Relaxed structures from a DFT study of randomly placed Al atoms on Zr sites in ZrAl (Cmcm); 6.2 per 100 lattice sites, or 12% of the Zr sites

They can include metastable forms, forms that only their symmetry keeps from distorting, and reference structures, such as a clean host or a free molecule. Many lattices were held, and may come from another functional. Learned potentials proposed many of the starting structures, and made any amorphous part.

A periodic cell (108 Al and 84 Zr atoms), relaxed in PBEsol with the lattice free:
192
Lattice="-6.4158 10.8738 8.5685 6.4387 10.9047 -8.5894 -12.8792 -0.0064 -8.5991" pbc="T T T"
Zr -6.358 9.034 -14.1
Al -4.947 11.663 -13.967
Al -7.851 11.72 -13.946
Zr -7.928 7.235 -11.945
Al -7.837 10.145 -11.861
Al -6.444 12.981 -11.88
Al -9.583 4.737 -11.791
Al -4.937 10.057 -11.846
Al -1.619 10.228 -11.838
Zr -9.594 12.581 -11.822
Zr -3.368 12.655 -11.792
Al -9.905 15.505 -11.848
Zr -9.607 9.211 -9.868
Zr -8.02 14.717 -9.871
Zr -11.299 3.811 -9.693
Al -6.465 6.171 -9.694
Al -9.511 6.293 -9.694
Zr 0.034 9.135 -9.725
Zr -3.248 9.16 -9.745
Al -11.311 11.593 -9.723
Al -5.04 11.59 -9.71
Al -1.59 11.648 -9.72
Al -7.846 11.713 -9.726
Al 1.749 11.696 -9.662
Al -9.925 17.092 -9.732
Zr -6.452 9.024 -9.581
Al -4.903 14.264 -9.614
Zr -11.333 14.413 -9.642
Zr -8.085 18.093 -7.811
Zr -12.915 1.789 -7.652
Zr -3.25 12.629 -7.655
Zr -9.6 12.714 -7.692
Al -9.609 4.671 -7.575
Zr -11.284 7.171 -7.61
Zr -4.758 7.263 -7.627
Al -1.643 10.074 -7.561
Zr -0.032 12.633 -7.573
Al -12.977 15.479 -7.581
Al -3.321 15.504 -7.584
Al -11.194 18.482 -7.634
Al -11.233 21.135 -7.614
Zr -9.633 1.76 -7.533
Al -12.981 4.688 -7.522
Al -6.266 4.656 -7.513
Al -3.401 4.67 -7.468
Zr -1.617 7.138 -7.463
Al -11.05 10.079 -7.54
Al -8.171 10.09 -7.547
Al -4.794 10.136 -7.493
Al 1.604 10.121 -7.498
Al 4.838 10.171 -7.498
Zr -12.803 12.565 -7.487
Al -9.476 15.537 -7.54
Al -6.487 15.52 -7.546
Zr -7.97 7.159 -7.44
Zr -6.459 12.628 -7.377
Zr 3.232 12.662 -7.359
Zr -4.785 18.085 -7.374
Zr -11.306 3.603 -5.515
Zr 1.465 14.555 -5.5
Al -12.629 17.066 -5.47
Al -9.712 17.211 -5.531
Al -4.83 3.362 -5.411
Zr -1.719 3.626 -5.407
Al -9.745 6.088 -5.444
Al -12.766 6.226 -5.36
Al -6.227 6.243 -5.379
Al -9.609 8.771 -5.441
Zr -0.062 9.088 -5.388
Zr -12.741 9.168 -5.404
Zr -6.481 9.177 -5.381
Al -8.247 11.541 -5.379
Al -14.507 11.635 -5.4
Al -1.652 11.628 -5.41
Al 1.528 11.649 -5.353
Al -11.059 11.655 -5.421
Al -4.701 11.697 -5.372
Al -7.998 14.252 -5.368
Zr -11.112 14.548 -5.363
Zr -1.629 14.469 -5.414
Zr -14.46 14.571 -5.353
Al -3.003 17.049 -5.378
Al -6.676 17.127 -5.391
Al -0.012 17.153 -5.382
Zr -9.648 20.066 -5.427
Al -8.087 0.816 -5.337
Zr -7.965 3.737 -5.341
Al -3.194 6.221 -5.298
Al -0.072 6.201 -5.308
Zr -3.193 9.093 -5.328
Zr 3.273 9.2 -5.329
Zr -4.882 14.687 -5.264
Zr -6.407 20.031 -5.33
Zr -14.477 3.781 -5.242
Zr -8.059 7.054 -3.396
Zr -12.794 12.608 -3.352
Al -6.245 4.654 -3.262
Zr -11.132 7.347 -3.291
Al -8.22 10.002 -3.253
Al -14.448 10.07 -3.282
Al 1.499 10.107 -3.262
Al -11.092 10.163 -3.255
Zr -6.463 12.544 -3.319
Al -12.858 15.549 -3.288
Al -9.399 15.598 -3.303
Zr -4.87 17.928 -3.302
Al -8.033 18.4 -3.256
Zr -6.309 1.763 -3.245
Al -3.247 2.029 -3.16
Al -12.599 4.742 -3.228
Al -9.844 4.655 -3.248
Al -3.336 4.699 -3.227
Al -0.127 4.661 -3.211
Zr -14.543 7.069 -3.197
Zr 1.531 7.172 -3.155
Al -1.607 7.516 -3.218
Al -4.785 10.144 -3.232
Al -1.586 10.184 -3.204
Zr -16.009 12.712 -3.237
Zr -0.062 12.707 -3.218
Al -6.593 15.473 -3.196
Al -3 15.537 -3.179
Al -0.107 15.57 -3.176
Zr -11.133 17.997 -3.167
Zr -1.506 18.17 -3.152
Al -4.666 20.936 -3.218
Zr -4.776 7.264 -3.073
Zr -9.595 12.721 -3.136
Zr -3.193 12.658 -3.147
Zr -8.131 3.604 -1.27
Zr -11.149 14.645 -1.258
Zr -12.81 9.089 -1.16
Zr -6.453 9.087 -1.163
Al -1.798 0.744 -1.079
Zr -1.694 3.585 -1.077
Al -12.655 6.204 -1.111
Al -9.563 6.238 -1.06
Al -6.653 6.205 -1.103
Al -0.227 6.227 -1.071
Zr -16.062 9.114 -1.138
Al -14.38 11.632 -1.115
Al -7.967 11.596 -1.1
Al -17.65 11.744 -1.144
Al -11.329 11.67 -1.085
Al -4.896 11.669 -1.058
Zr -14.398 14.519 -1.085
Zr -4.762 14.605 -1.128
Al -9.424 17.092 -1.124
Al -6.536 17.082 -1.109
Al -3.169 17.082 -1.073
Al 0.171 17.133 -1.054
Zr 0.005 20.1 -1.122
Al -3.02 6.223 -1.048
Zr -9.66 9.118 -0.961
Zr -3.223 9.117 -1.042
Zr 0.035 9.094 -1.019
Al -1.568 11.554 -1.032
Al -1.616 14.214 -1.015
Zr -3.183 19.913 -0.999
Zr -4.835 3.773 -0.944
Zr -8.062 14.491 -0.889
Zr -4.896 7.152 0.92
Al -6.674 4.701 1.017
Al -14.418 10.102 1.049
Zr -9.653 12.617 0.971
Al -3.158 4.687 1.131
Al -7.992 7.492 1.08
Al -11.305 10.108 1.064
Al -4.903 10.097 1.08
Al -1.6 10.089 1.11
Al -7.965 10.171 1.076
Zr -3.217 12.635 1.06
Al -3.133 15.549 1.065
Al -6.362 15.55 1.091
Zr -4.847 18.051 1.056
Zr -1.488 18.139 1.108
Zr -12.839 12.624 1.163
Zr -6.468 12.666 1.166
Zr -1.648 7.207 1.291
Zr -9.615 8.98 3.132
Zr -3.263 9.107 3.225
Al -4.798 11.685 3.235
Al -3.228 17.138 3.21
Al -3.492 6.237 3.284
Zr -6.445 9.163 3.304
Al -11.068 11.554 3.251
Al -8.215 11.625 3.25
Zr -4.795 14.606 3.276
Al -4.857 7.575 5.378
Al -8.169 10.102 5.365
Al -4.76 10.251 5.372
Zr -6.558 12.611 5.354

A periodic cell (108 Al and 84 Zr atoms), relaxed in PBEsol with the lattice free:
192
Lattice="9.6471 -10.8437 0.023 9.717 10.9101 -0.0313 -0.0068 -0.0425 17.1483" pbc="T T T"
Zr 11.396 -3.588 0.902
Zr 4.842 -3.723 0.954
Al 7.868 -0.799 1.043
Al 1.724 -0.697 1.034
Al 11.518 -0.734 1.029
Al 14.533 -0.644 1.001
Zr 9.615 1.632 0.983
Zr 3.332 1.715 0.982
Al 9.865 4.649 1.03
Al 6.216 4.758 1.025
Al 12.817 4.764 1
Zr 7.977 7.129 0.983
Al 9.855 -6.212 1.107
Al 12.816 -6.232 1.094
Al 6.452 -6.138 1.087
Al 14.496 -3.349 1.103
Al 4.894 -0.822 1.059
Al 17.437 -0.716 1.066
Zr 13.052 1.911 1.092
Al 6.409 2.058 1.052
Al 16.146 2.122 1.051
Zr 11.367 7.341 1.142
Zr 9.528 -9.163 1.238
Zr 8.07 -3.695 1.253
Zr 8.057 3.716 3.04
Zr 9.644 9.216 2.982
Zr 9.696 -1.626 3.086
Al 7.85 0.803 3.147
Al 11.37 0.839 3.133
Zr 14.504 3.664 3.149
Al 11.308 -7.527 3.186
Zr 8.141 -7.095 3.203
Al 6.296 -4.696 3.247
Al 9.917 -4.594 3.188
Al 12.968 -4.616 3.169
Zr 12.965 -1.712 3.236
Al 1.697 0.671 3.186
Al 4.925 0.741 3.204
Al 14.638 0.783 3.249
Al 17.48 0.842 3.188
Zr 4.777 3.593 3.247
Al 6.35 6.184 3.189
Al 13.005 6.242 3.202
Al 9.664 6.255 3.159
Zr 3.261 -1.762 3.253
Zr 6.406 -1.841 3.339
Zr 16.075 -1.801 3.323
Zr 11.331 3.74 3.256
Zr 9.617 -9.054 5.196
Zr 9.628 1.787 5.176
Al 6.388 -6.251 5.348
Al 9.879 -6.185 5.298
Zr 8.1 -3.747 5.259
Al 1.429 -0.829 5.341
Al 8.086 -0.765 5.323
Al 11.292 -0.678 5.303
Al 17.905 -0.74 5.344
Al 6.507 4.618 5.326
Al 9.62 4.684 5.3
Zr 8.04 7.209 5.335
Zr 11.303 7.193 5.309
Al 12.745 -6.181 5.352
Zr 11.351 -3.54 5.399
Al 4.82 -0.753 5.445
Al 14.474 -0.768 5.449
Zr 3.206 1.728 5.36
Zr 12.921 1.787 5.36
Al 12.973 4.707 5.356
Zr 14.487 -3.714 5.462
Zr 4.791 -3.639 5.472
Zr 6.453 1.717 5.475
Zr 16.147 1.735 5.505
Zr 8.11 -7.168 7.441
Zr 9.697 -1.826 7.383
Al 1.498 0.745 7.449
Al 6.47 -4.683 7.483
Al 9.695 -4.679 7.469
Zr 3.079 -1.763 7.526
Zr 16.259 -1.702 7.502
Al 8.252 0.77 7.514
Al 11.137 0.831 7.484
Al 17.928 0.8 7.475
Zr 8.105 3.638 7.515
Zr 4.824 3.696 7.485
Zr 11.291 3.705 7.479
Zr 14.535 3.688 7.517
Al 9.689 6.145 7.462
Al 6.482 6.176 7.499
Al 12.891 6.226 7.517
Al 9.707 8.808 7.475
Zr 11.26 -7.207 7.585
Al 12.844 -4.644 7.569
Zr 6.498 -1.698 7.561
Zr 12.816 -1.679 7.602
Al 4.783 0.782 7.571
Al 14.478 0.786 7.569
Zr 9.665 -8.961 9.638
Zr 8.052 -3.664 9.578
Al 8.265 -0.785 9.649
Al 14.6 -0.756 9.649
Al 17.929 -0.753 9.63
Zr 16.261 1.71 9.641
Al 9.697 2.085 9.628
Al 6.504 4.651 9.638
Al 12.948 4.707 9.645
Al 9.681 4.766 9.63
Zr 8.099 7.227 9.596
Al 6.465 -6.23 9.655
Al 12.86 -6.182 9.691
Al 9.624 -6.127 9.664
Zr 4.853 -3.695 9.655
Zr 14.522 -3.661 9.694
Zr 11.196 -3.621 9.678
Al 1.427 -0.763 9.667
Al 4.734 -0.798 9.658
Al 11.073 -0.705 9.655
Zr 3.101 1.706 9.665
Zr 6.561 1.694 9.665
Zr 12.791 1.748 9.654
Zr 11.271 7.253 9.682
Zr 12.837 -1.689 11.641
Zr 6.534 -1.733 11.664
Al 14.501 0.848 11.737
Zr 4.873 3.667 11.739
Zr 11.314 3.68 11.696
Al 9.676 8.831 11.747
Zr 8.068 -7.294 11.774
Al 6.547 -4.667 11.837
Al 9.527 -4.624 11.832
Al 12.82 -4.628 11.795
Zr 16.227 -1.658 11.841
Al 4.798 0.744 11.751
Al 17.947 0.742 11.809
Al 1.505 0.832 11.842
Al 8.297 0.775 11.772
Al 11.139 0.802 11.822
Zr 8.13 3.648 11.798
Zr 14.543 3.78 11.847
Al 9.648 6.129 11.821
Al 6.569 6.208 11.768
Al 12.938 6.282 11.794
Zr 11.197 -7.108 11.868
Zr 3.086 -1.688 11.86
Zr 9.682 -1.773 12.027
Zr 6.487 1.825 13.743
Zr 14.513 -3.583 13.774
Zr 16.23 1.649 13.843
Al 9.643 -8.811 13.945
Al 12.965 -6.187 13.881
Al 8.05 -3.392 13.932
Al 17.982 -0.872 13.935
Al 5.017 -0.826 13.878
Al 14.353 -0.689 13.872
Zr 12.886 1.897 13.883
Al 6.425 4.68 13.915
Zr 11.241 7.349 13.851
Al 6.583 -6.301 13.977
Al 9.449 -6.094 13.967
Zr 4.901 -3.748 14.023
Zr 11.207 -3.739 14.037
Al 11.48 -0.797 13.98
Al 1.392 -0.732 14.004
Al 7.859 -0.722 14.01
Zr 3.182 1.636 13.982
Al 9.856 4.583 13.981
Al 12.741 4.755 13.951
Zr 8.089 7.075 14.05
Zr 9.678 1.631 14.165
Zr 11.278 -7.073 15.939
Zr 16.078 -1.759 15.888
Al 12.963 -2.064 15.965
Zr 3.274 -1.661 15.981
Al 5.011 0.69 16.03
Zr 4.81 3.506 15.992
Zr 14.509 3.809 16.027
Al 12.787 6.32 16.03
Al 6.687 -4.759 16.07
Al 13.098 -4.737 16.058
Al 9.498 -4.641 16.123
Al 6.422 -2.072 16.144
Zr 9.671 -1.661 16.117
Al 11.561 0.681 16.102
Al 17.773 0.736 16.066
Al 7.801 0.839 16.107
Al 1.378 0.861 16.101
Al 14.606 0.881 16.057
Al 11.3 3.34 16.123
Zr 8.082 3.784 16.111
Al 6.217 6.2 16.055
Al 9.869 6.174 16.09
Zr 8.137 -7.369 16.192
Zr 9.646 9.067 16.297

A periodic cell (108 Al and 84 Zr atoms), relaxed in PBEsol with the lattice free:
192
Lattice="6.4402 0.0298 -12.8695 12.9015 0.0017 8.5906 -1.6314 -16.3117 0.0268" pbc="T T T"
Zr 6.459 -9.036 -11.882
Al 4.785 -14.3 -11.783
Al 6.424 -6.182 -11.832
Al 7.918 -0.759 -11.799
Al 5.029 -11.613 -11.733
Al 6.27 -15.582 -9.651
Al 8.072 -9.984 -9.677
Zr 8.159 -7.091 -9.749
Al 6.452 -4.68 -9.687
Al 9.787 -4.626 -9.72
Zr 9.687 -1.69 -9.743
Al 9.71 -15.578 -9.619
Al 3.398 -15.519 -9.58
Al 6.303 -12.916 -9.554
Al 9.794 -12.908 -9.599
Al 5.044 -10.128 -9.618
Zr 4.875 -7.204 -9.632
Zr 6.447 -1.838 -9.549
Zr 8.008 -14.503 -7.616
Al 8.107 -11.619 -7.56
Zr 3.266 -9.157 -7.576
Al 6.53 -6.161 -7.565
Zr 8.122 -3.635 -7.639
Al 4.921 -11.658 -7.496
Al 11.106 -11.627 -7.469
Zr 6.505 -9.06 -7.457
Zr 9.649 -9.006 -7.474
Al 3.187 -6.201 -7.521
Al 9.7 -6.136 -7.536
Zr 4.865 -3.689 -7.452
Zr 11.304 -3.652 -7.504
Al 4.827 -0.766 -7.455
Al 8.124 -0.744 -7.494
Al 11.241 -0.744 -7.512
Zr 4.852 -14.562 -7.355
Zr 11.384 -14.578 -7.436
Zr 12.94 -9.162 -7.395
Al 12.861 -6.185 -7.424
Zr 8.048 -7.248 -5.458
Zr 4.879 -7.139 -5.469
Al 9.582 -15.507 -5.377
Zr 3.234 -12.639 -5.393
Zr 12.878 -12.533 -5.39
Al 4.827 -10.068 -5.363
Al 3.193 -4.656 -5.369
Al 6.658 -4.621 -5.382
Al 9.557 -4.632 -5.354
Zr 3.104 -1.751 -5.354
Zr 6.496 -1.713 -5.353
Zr 12.958 -1.645 -5.408
Al 16.084 -15.552 -5.306
Al 3.111 -15.537 -5.323
Al 6.56 -15.504 -5.343
Al 13.14 -15.457 -5.335
Zr 6.481 -12.602 -5.315
Zr 9.638 -12.627 -5.259
Al 8.081 -10.121 -5.337
Al 11.206 -10.069 -5.313
Al 14.644 -10.068 -5.257
Zr 11.209 -7.15 -5.287
Zr 14.506 -7.171 -5.306
Al 16.174 -4.692 -5.302
Al 12.824 -4.615 -5.272
Zr 9.682 -1.784 -5.344
Zr 16.215 -1.806 -5.251
Zr 16.119 -12.702 -5.15
Zr 4.804 -14.521 -3.263
Zr 11.299 -14.516 -3.291
Zr 4.958 -3.626 -3.32
Al 8.054 -3.324 -3.251
Al 11.295 -0.764 -3.255
Al 1.669 -11.625 -3.237
Al 4.82 -11.608 -3.226
Al 8.02 -11.589 -3.171
Al 11.262 -11.587 -3.171
Zr 3.299 -9.074 -3.152
Zr 6.45 -9.086 -3.233
Zr 9.579 -9.063 -3.165
Zr 12.866 -9.092 -3.18
Al 3.331 -6.178 -3.229
Al 6.372 -6.222 -3.24
Al 9.504 -6.18 -3.209
Al 12.859 -6.195 -3.154
Al 16.137 -6.226 -3.161
Zr 1.565 -3.699 -3.233
Zr 14.537 -3.652 -3.199
Zr 17.75 -3.66 -3.168
Al 4.8 -0.736 -3.227
Al 8.1 -0.658 -3.227
Al 14.546 -0.708 -3.22
Zr 1.518 -14.569 -3.141
Zr 8.069 -14.516 -3.116
Al 14.405 -11.65 -3.123
Zr 11.118 -3.725 -3.115
Al 17.839 -0.748 -3.143
Zr 14.598 -14.543 -3.011
Zr 16.157 -9.186 -2.995
Zr -0.04 -12.575 -1.173
Al 4.725 -7.474 -1.171
Al 8.002 -7.323 -1.176
Zr 12.917 -1.815 -1.182
Al 9.79 -15.575 -1.09
Al 6.336 -15.543 -1.061
Zr 6.399 -12.696 -1.088
Zr 9.616 -12.655 -1.079
Al 1.604 -10.074 -1.11
Zr 14.494 -7.223 -1.051
Zr 1.69 -7.14 -1.1
Al 6.467 -4.668 -1.12
Al 3.33 -4.562 -1.131
Al 9.362 -4.579 -1.083
Zr 6.448 -1.779 -1.15
Zr 3.188 -1.63 -1.06
Al -0.205 -15.493 -1.011
Al 3.26 -15.47 -1.026
Al 12.778 -15.52 -1.042
Zr 3.233 -12.553 -1.05
Zr 12.781 -12.593 -0.966
Zr 16.173 -12.575 -1.044
Al 4.984 -10.151 -1.006
Al 14.386 -10.116 -0.987
Al 11.18 -10.011 -1.003
Zr 11.089 -7.048 -1.009
Al 12.9 -4.676 -1.048
Al 16.135 -4.632 -1.037
Zr 9.674 -1.69 -1.039
Zr 16.116 -1.663 -1.034
Al 7.97 -10.107 -0.928
Zr 8.085 -14.711 0.976
Zr 3.299 -9.084 1.006
Al 3.444 -6.199 0.968
Al 6.478 -6.22 1.032
Zr 1.663 -3.761 1.016
Zr 11.109 -3.823 1.021
Zr 1.536 -14.563 1.143
Zr 14.473 -14.577 1.058
Zr 11.202 -14.438 1.103
Al 7.978 -11.788 1.124
Al 14.468 -11.653 1.125
Al 1.545 -11.646 1.105
Al 11.11 -11.561 1.123
Al 9.732 -8.865 1.118
Al 9.307 -6.166 1.061
Al 12.91 -6.236 1.064
Zr 5.004 -3.617 1.073
Zr 14.476 -3.64 1.09
Al 8.042 -3.352 1.069
Al 11.494 -0.849 1.059
Al 4.943 -0.73 1.053
Al 7.981 -0.693 1.075
Al 14.355 -0.742 1.109
Zr 4.903 -14.485 1.184
Al 4.781 -11.64 1.188
Zr 12.771 -9.137 1.193
Al 6.34 -8.995 1.267
Zr 11.144 -7.157 3.141
Zr 9.748 -1.823 3.071
Zr 9.585 -12.784 3.237
Al 8.106 -10.157 3.241
Al 14.566 -10.071 3.25
Al 12.864 -4.778 3.196
Al 6.589 -4.681 3.249
Al 9.461 -4.663 3.222
Al 12.852 -2.121 3.207
Al 9.575 -15.619 3.254
Al 6.646 -15.507 3.295
Al 12.83 -15.442 3.252
Zr 12.754 -12.477 3.288
Al 4.817 -10.09 3.28
Al 10.991 -10.059 3.276
Zr 7.994 -7.308 3.317
Zr 4.91 -7.187 3.252
Zr 14.513 -7.211 3.258
Zr 6.534 -1.759 3.295
Zr 6.424 -12.605 3.4
Zr 12.762 -9.18 5.344
Zr 11.242 -3.71 5.31
Al 11.356 -0.834 5.32
Al 14.341 -0.752 5.332
Zr 11.144 -14.471 5.377
Al 8.058 -14.231 5.447
Al 11.051 -11.616 5.415
Al 9.631 -8.816 5.425
Al 12.825 -6.268 5.357
Al 9.656 -6.149 5.387
Al 8.278 -0.782 5.369
Al 8.23 -11.566 5.457
Zr 8.071 -3.687 5.525
Al 11.118 -10.111 7.542
Zr 11.251 -7.257 7.529
Al 12.839 -4.704 7.486
Zr 12.87 -1.845 7.514

A periodic cell (96 Al and 96 Zr atoms), relaxed in PBEsol with the lattice free:
192
Lattice="-6.6359 10.8539 8.5317 6.6372 10.8551 -8.5321 -13.2698 -0.0008 -8.529" pbc="T T T"
Zr -6.633 9.117 -13.861
Al -8.293 11.63 -13.861
Al -4.975 11.63 -13.862
Al -9.951 4.651 -11.728
Zr -8.293 7.165 -11.729
Al -8.292 10.078 -11.729
Al -4.973 10.078 -11.729
Al -1.656 10.079 -11.73
Zr -9.952 12.592 -11.729
Zr -6.634 12.592 -11.729
Zr -3.316 12.592 -11.73
Al -9.95 15.505 -11.729
Zr -11.61 3.689 -9.596
Zr -8.292 3.689 -9.596
Al -9.952 6.203 -9.596
Al -6.635 6.203 -9.596
Zr -9.951 9.116 -9.596
Zr -6.633 9.117 -9.597
Zr -3.315 9.117 -9.597
Zr 0.003 9.117 -9.598
Al -11.611 11.63 -9.596
Al -8.293 11.63 -9.596
Al -4.975 11.631 -9.597
Al -1.657 11.63 -9.597
Al 1.66 11.631 -9.598
Zr -11.61 14.543 -9.596
Zr -8.292 14.544 -9.596
Zr -4.974 14.544 -9.597
Al -9.952 17.058 -9.596
Al -6.634 17.057 -9.596
Zr -13.271 1.737 -7.462
Zr -9.953 1.737 -7.463
Al -13.269 4.651 -7.462
Al -9.952 4.651 -7.463
Al -6.634 4.651 -7.464
Al -3.316 4.651 -7.464
Zr -11.611 7.164 -7.463
Zr -8.293 7.165 -7.464
Zr -4.975 7.165 -7.464
Zr -1.658 7.165 -7.465
Al -11.611 10.078 -7.463
Al -8.292 10.078 -7.463
Al -4.975 10.078 -7.464
Al -1.656 10.078 -7.465
Al 1.661 10.079 -7.465
Al 4.979 10.079 -7.465
Zr -13.27 12.592 -7.463
Zr -9.952 12.592 -7.463
Zr -6.634 12.592 -7.464
Zr -3.316 12.592 -7.465
Zr 0.002 12.592 -7.465
Zr 3.319 12.592 -7.465
Al -13.268 15.505 -7.463
Al -9.951 15.505 -7.463
Al -6.633 15.505 -7.464
Al -3.315 15.506 -7.464
Zr -11.611 18.019 -7.463
Zr -8.293 18.019 -7.464
Zr -4.975 18.019 -7.464
Al -11.61 20.932 -7.463
Al -8.294 0.776 -5.331
Zr -14.928 3.688 -5.33
Zr -11.611 3.689 -5.33
Zr -8.293 3.689 -5.331
Zr -4.975 3.689 -5.331
Zr -1.657 3.69 -5.332
Al -13.271 6.203 -5.33
Al -9.953 6.203 -5.33
Al -6.635 6.203 -5.331
Al -3.317 6.203 -5.332
Al 0.001 6.203 -5.332
Zr -13.269 9.116 -5.33
Zr -9.952 9.116 -5.331
Zr -6.633 9.117 -5.331
Zr -3.316 9.117 -5.332
Zr 0.002 9.117 -5.332
Zr 3.319 9.117 -5.332
Al -14.929 11.629 -5.33
Al -11.611 11.63 -5.33
Al -8.294 11.63 -5.331
Al -4.975 11.63 -5.331
Al -1.658 11.63 -5.332
Al 1.66 11.631 -5.332
Zr -14.928 14.543 -5.33
Zr -11.61 14.543 -5.33
Zr -8.292 14.544 -5.331
Zr -4.974 14.544 -5.332
Zr -1.656 14.544 -5.332
Zr 1.661 14.544 -5.332
Al -13.27 17.057 -5.33
Al -9.952 17.057 -5.331
Al -6.634 17.057 -5.331
Al -3.316 17.058 -5.332
Al 0.001 17.058 -5.332
Zr -9.951 19.971 -5.331
Zr -6.633 19.971 -5.331
Zr -6.635 1.737 -3.199
Zr -3.317 1.738 -3.199
Al -13.27 4.651 -3.197
Al -9.952 4.651 -3.198
Al -6.634 4.651 -3.198
Al -3.316 4.651 -3.199
Al 0.001 4.651 -3.199
Zr -14.929 7.164 -3.197
Zr -11.612 7.164 -3.198
Zr -8.294 7.165 -3.198
Zr -4.976 7.165 -3.199
Zr -1.658 7.165 -3.199
Zr 1.659 7.165 -3.199
Al -14.929 10.077 -3.197
Al -11.61 10.078 -3.197
Al -8.293 10.078 -3.198
Al -4.974 10.078 -3.199
Al -1.658 10.079 -3.199
Al 1.66 10.079 -3.199
Zr -16.588 12.591 -3.197
Zr -13.27 12.591 -3.197
Zr -9.952 12.592 -3.198
Zr -6.634 12.592 -3.199
Zr -3.317 12.592 -3.199
Zr 0.001 12.592 -3.199
Al -13.269 15.505 -3.197
Al -9.951 15.505 -3.198
Al -6.633 15.505 -3.199
Al -3.316 15.506 -3.199
Al 0.002 15.506 -3.199
Zr -11.611 18.019 -3.198
Zr -8.293 18.019 -3.198
Zr -4.975 18.019 -3.199
Zr -1.658 18.019 -3.199
Zr 1.66 18.02 -3.199
Al -4.974 20.933 -3.199
Al -1.659 0.776 -1.066
Zr -8.293 3.689 -1.065
Zr -4.975 3.689 -1.066
Zr -1.658 3.689 -1.066
Al -9.953 6.203 -1.065
Al -6.635 6.203 -1.066
Al -3.318 6.203 -1.066
Al 0 6.203 -1.066
Zr -16.587 9.116 -1.064
Zr -13.27 9.116 -1.065
Zr -9.952 9.116 -1.065
Zr -6.634 9.116 -1.066
Zr -3.316 9.117 -1.066
Zr 0.001 9.117 -1.067
Al -18.247 11.629 -1.064
Al -14.93 11.629 -1.064
Al -11.612 11.63 -1.065
Al -8.294 11.63 -1.066
Al -4.976 11.63 -1.066
Al -1.659 11.631 -1.066
Zr -11.61 14.543 -1.065
Zr -8.293 14.543 -1.066
Zr -4.975 14.544 -1.066
Zr -1.657 14.544 -1.066
Al -9.952 17.057 -1.066
Al -6.635 17.057 -1.066
Al -3.317 17.057 -1.066
Al 0 17.058 -1.067
Zr -3.316 19.971 -1.066
Zr 0.002 19.971 -1.067
Al -6.635 4.651 1.067
Al -3.317 4.651 1.067
Zr -8.294 7.164 1.067
Zr -4.977 7.165 1.067
Zr -1.659 7.165 1.067
Al -14.928 10.078 1.068
Al -11.611 10.078 1.068
Al -8.293 10.078 1.067
Al -4.976 10.078 1.067
Al -1.658 10.079 1.066
Zr -13.271 12.591 1.068
Zr -9.953 12.592 1.067
Zr -6.635 12.592 1.067
Zr -3.318 12.592 1.067
Al -6.634 15.506 1.067
Al -3.317 15.505 1.067
Zr -4.976 18.019 1.067
Zr -1.658 18.019 1.067
Al -3.319 6.203 3.2
Zr -9.952 9.116 3.2
Zr -6.635 9.116 3.2
Zr -3.317 9.116 3.199
Al -11.612 11.63 3.2
Al -8.295 11.63 3.2
Al -4.977 11.63 3.2
Zr -4.976 14.543 3.2
Al -3.318 17.057 3.199
Al -8.294 10.078 5.333
Al -4.976 10.078 5.332
Zr -6.636 12.591 5.333
